AgRa2ReS6 (Fm-3m)

AgRa2ReS6 was derived from NaRa2ReO6 (Fm-3m; itself a constructed crystal) by replacing Na by Ag, then replacing O by S.

Method
We optimised the atoms and lattice with plane-wave r2SCAN in VASP, keeping the symmetry. For comparison we relaxed it with PBEsol (VASP), the machine-learned potential PET-MAD-S 1.6 and OFR2 (VASP).

Computing times, on virtual CPUs of a shared Intel Xeon server
Method | k-points | One run
r2SCAN (VASP) | 7×7×7 | 3.7 min on 2 CPUs
PBEsol (VASP) | 7×7×7 | 3.6 min on 1 CPU
SCAN (VASP) | 7×7×7 | 9.5 min on 1 CPU
OFR2 (VASP) | 7×7×7 | 2.2 min on 2 CPUs
HSE06 (VASP) | 4×4×4 | 14 min on 16 CPUs
HSEsol (VASP) | 4×4×4 | 14 min on 16 CPUs
PET-MAD-S 1.6 | n/a | under 1 s on 1 CPU
One run is the wall time to compute the 10-atom cell from scratch, at fixed geometry with those k-points, plus any analysis of its bands, orbitals and charges, which differs between methods.

The formation energy's elemental references include the S8 molecule. OFR2 is an orbital-free form of r2SCAN, made for metals, which takes the density's Laplacian in place of the kinetic energy density. The density of states is a broadened average over interpolated bands, and can be 20% or more from the value at the Fermi level itself.

Structure
The crystal is cubic (Fm-3m). Its primitive cell in extended XYZ format, in Å:
10
Lattice="0 4.945 4.945 4.945 0 4.945 4.945 4.945 0" pbc="T T T"
S 2.587 4.945 4.945
S 7.303 4.945 4.945
S 4.945 2.587 4.945
S 4.945 7.303 4.945
S 4.945 4.945 2.587
S 4.945 4.945 7.303
Ag 0 0 0
Re 4.945 4.945 4.945
Ra 2.472 2.472 2.472
Ra 7.417 7.417 7.417

Properties
Method | Formation energy (eV/atom) | Volume per atom (Å³) | Bulk modulus (GPa) | Density of states within 0.4 eV of E_F (states/eV per atom)
r2SCAN | −0.940 | 24.18 | n/a | 0.73
PBEsol | −0.803 | 23.06 | n/a | 0.75
PET-MAD-S 1.6 | n/a | 24.83 | 55 | n/a
OFR2 | −0.908 | 23.45 | n/a | 0.77

It has no band gap in r2SCAN, and the states at the Fermi level are mainly S p and Re d.

Stability
At 0 K, PET-MAD-S 1.6 finds it unstable, with imaginary vibration at the zone centre (down to 84i cm⁻¹).